Relaxed surfaces of ScTa2C3 (Immm)

Miller indices refer to the conventional cell with roughly a = 3.2 Å, b = 4.5 Å, c = 9.6 Å. A slab's termination, or an adsorbate's site, needn't be the most stable one. Unless it was free, the lattice is the bulk crystal's, which may come from another functional.

A (010) slab with O added as an adsorbate (C24OSc8Ta16), relaxed in r2SCAN with the first 24 atoms held:
49
Lattice="6.3599 0 0 0 9.579 0 0 0 21.6267" pbc="T T F"
Sc 0 0 6.131
Sc 3.18 0 6.131
C 1.59 1.702 6.192
C 4.77 1.702 6.192
C 1.59 4.79 6.165
C 4.77 4.79 6.165
C 1.59 7.877 6.192
C 4.77 7.877 6.192
Ta 0 3.21 6.372
Ta 3.18 3.21 6.372
Ta 0 6.369 6.372
Ta 3.18 6.369 6.372
C 0 0 8.384
C 3.18 0 8.384
Ta 1.59 1.541 8.449
Ta 4.77 1.541 8.449
C 0 3.147 8.434
C 3.18 3.147 8.434
C 0 6.432 8.434
C 3.18 6.432 8.434
Ta 1.59 8.038 8.449
Ta 4.77 8.038 8.449
Sc 1.59 4.79 8.489
Sc 4.77 4.79 8.489
Sc 3.18 0.004 10.629
Sc 0 9.577 10.632
C 1.591 1.649 10.683
C 4.769 1.649 10.683
Ta 0 3.26 10.696
Ta 3.18 3.257 10.678
C 1.596 4.8 10.747
C 4.764 4.8 10.747
Ta 0 6.339 10.653
Ta 3.18 6.339 10.679
C 1.59 7.942 10.691
C 4.77 7.942 10.691
Ta 1.588 1.59 12.744
Ta 4.771 1.59 12.744
Ta 1.619 8.045 12.748
Ta 4.74 8.045 12.747
C 0 0.02 12.931
C 0 3.03 12.868
C 3.18 3.094 12.935
C 3.18 6.51 12.927
C 3.18 -0.001 12.972
Sc 1.588 4.794 13.035
Sc 4.771 4.794 13.035
C 0 6.554 13.138
O 0 5.596 14.152

A (010) slab with O added as an adsorbate (C24OSc8Ta16), relaxed in r2SCAN with the first 24 atoms held:
49
Lattice="6.3599 0 0 0 9.579 0 0 0 21.6267" pbc="T T F"
Sc 0 0 6.131
Sc 3.18 0 6.131
C 1.59 1.702 6.192
C 4.77 1.702 6.192
C 1.59 4.79 6.165
C 4.77 4.79 6.165
C 1.59 7.877 6.192
C 4.77 7.877 6.192
Ta 0 3.21 6.372
Ta 3.18 3.21 6.372
Ta 0 6.369 6.372
Ta 3.18 6.369 6.372
C 0 0 8.384
C 3.18 0 8.384
Ta 1.59 1.541 8.449
Ta 4.77 1.541 8.449
C 0 3.147 8.434
C 3.18 3.147 8.434
C 0 6.432 8.434
C 3.18 6.432 8.434
Ta 1.59 8.038 8.449
Ta 4.77 8.038 8.449
Sc 1.59 4.79 8.489
Sc 4.77 4.79 8.489
Sc 0.004 0.001 10.638
Sc 3.176 0.001 10.629
C 1.588 1.644 10.692
C 4.766 1.641 10.683
Ta 0.016 3.246 10.696
Ta 3.171 3.248 10.698
C 1.581 4.797 10.745
C 4.772 4.794 10.74
Ta 3.163 6.347 10.663
Ta 6.345 6.347 10.671
C 1.583 7.939 10.691
C 4.761 7.94 10.691
Ta 4.718 1.545 12.727
Ta 4.764 7.994 12.749
Ta 1.61 1.558 12.807
Ta 1.575 8.001 12.755
C 3.23 3.084 12.865
C 3.162 6.502 12.946
C 6.347 6.495 12.929
C 3.139 0.005 12.956
C 6.34 0.01 12.98
C 6.281 3.097 12.994
Sc 1.569 4.798 13.02
Sc 4.718 4.834 12.979
O 0.802 3.083 14.095

A (010) slab with OH added as an adsorbate (C24HOSc8Ta16), relaxed in r2SCAN with the first 24 atoms held:
50
Lattice="6.3599 0 0 0 9.579 0 0 0 21.6267" pbc="T T F"
Sc 0 0 6.131
Sc 3.18 0 6.131
C 1.59 1.702 6.192
C 4.77 1.702 6.192
C 1.59 4.79 6.165
C 4.77 4.79 6.165
C 1.59 7.877 6.192
C 4.77 7.877 6.192
Ta 0 3.21 6.372
Ta 3.18 3.21 6.372
Ta 0 6.369 6.372
Ta 3.18 6.369 6.372
C 0 0 8.384
C 3.18 0 8.384
Ta 1.59 1.541 8.449
Ta 4.77 1.541 8.449
C 0 3.147 8.434
C 3.18 3.147 8.434
C 0 6.432 8.434
C 3.18 6.432 8.434
Ta 1.59 8.038 8.449
Ta 4.77 8.038 8.449
Sc 1.59 4.79 8.489
Sc 4.77 4.79 8.489
Sc 0 0.001 10.622
Sc 3.18 0 10.628
C 1.596 1.641 10.679
C 4.764 1.641 10.679
Ta 0 3.253 10.709
Ta 3.18 3.252 10.706
Ta 0 6.324 10.718
Ta 3.18 6.321 10.709
C 1.596 7.937 10.68
C 4.764 7.937 10.68
C 1.593 4.789 10.769
C 4.767 4.789 10.769
Ta 1.591 1.569 12.743
Ta 4.769 1.569 12.743
Ta 1.593 8.014 12.742
Ta 4.767 8.014 12.742
C 0 2.998 12.837
C 0 6.589 12.842
C 0 0.002 12.95
C 3.18 0.001 12.947
C 3.18 3.088 12.943
C 3.18 6.488 12.949
Sc 1.52 4.781 13.167
Sc 4.84 4.781 13.167
O 0 4.788 14.739
H 0 5.633 15.203

A (010) slab with OH added as an adsorbate (C24HOSc8Ta16), relaxed in r2SCAN with the first 24 atoms held:
50
Lattice="6.3599 0 0 0 9.579 0 0 0 21.6267" pbc="T T F"
Sc 0 0 6.131
Sc 3.18 0 6.131
C 1.59 1.702 6.192
C 4.77 1.702 6.192
C 1.59 4.79 6.165
C 4.77 4.79 6.165
C 1.59 7.877 6.192
C 4.77 7.877 6.192
Ta 0 3.21 6.372
Ta 3.18 3.21 6.372
Ta 0 6.369 6.372
Ta 3.18 6.369 6.372
C 0 0 8.384
C 3.18 0 8.384
Ta 1.59 1.541 8.449
Ta 4.77 1.541 8.449
C 0 3.147 8.434
C 3.18 3.147 8.434
C 0 6.432 8.434
C 3.18 6.432 8.434
Ta 1.59 8.038 8.449
Ta 4.77 8.038 8.449
Sc 1.59 4.79 8.489
Sc 4.77 4.79 8.489
Sc 0.023 0.028 10.656
Sc 3.161 0.027 10.652
C 4.771 1.649 10.699
C 1.591 1.668 10.659
Ta 0.027 3.218 10.707
Ta 3.152 3.217 10.7
C 4.769 4.792 10.733
Ta 0 6.343 10.674
Ta 3.181 6.342 10.673
C 1.591 7.94 10.692
C 4.771 7.942 10.684
C 1.591 4.786 10.751
Ta 4.773 1.58 12.758
Ta 1.592 7.997 12.752
Ta 4.768 8.014 12.751
C 3.189 3.094 12.928
C 6.339 3.106 12.912
C 0.001 6.494 12.925
C 3.178 6.495 12.926
Sc 1.587 4.799 13.001
Sc 4.769 4.791 12.988
C 3.197 9.564 12.958
C 6.349 9.57 12.978
Ta 1.602 1.575 13.12
O 1.599 1.583 15.057
H 1.008 1.033 15.573
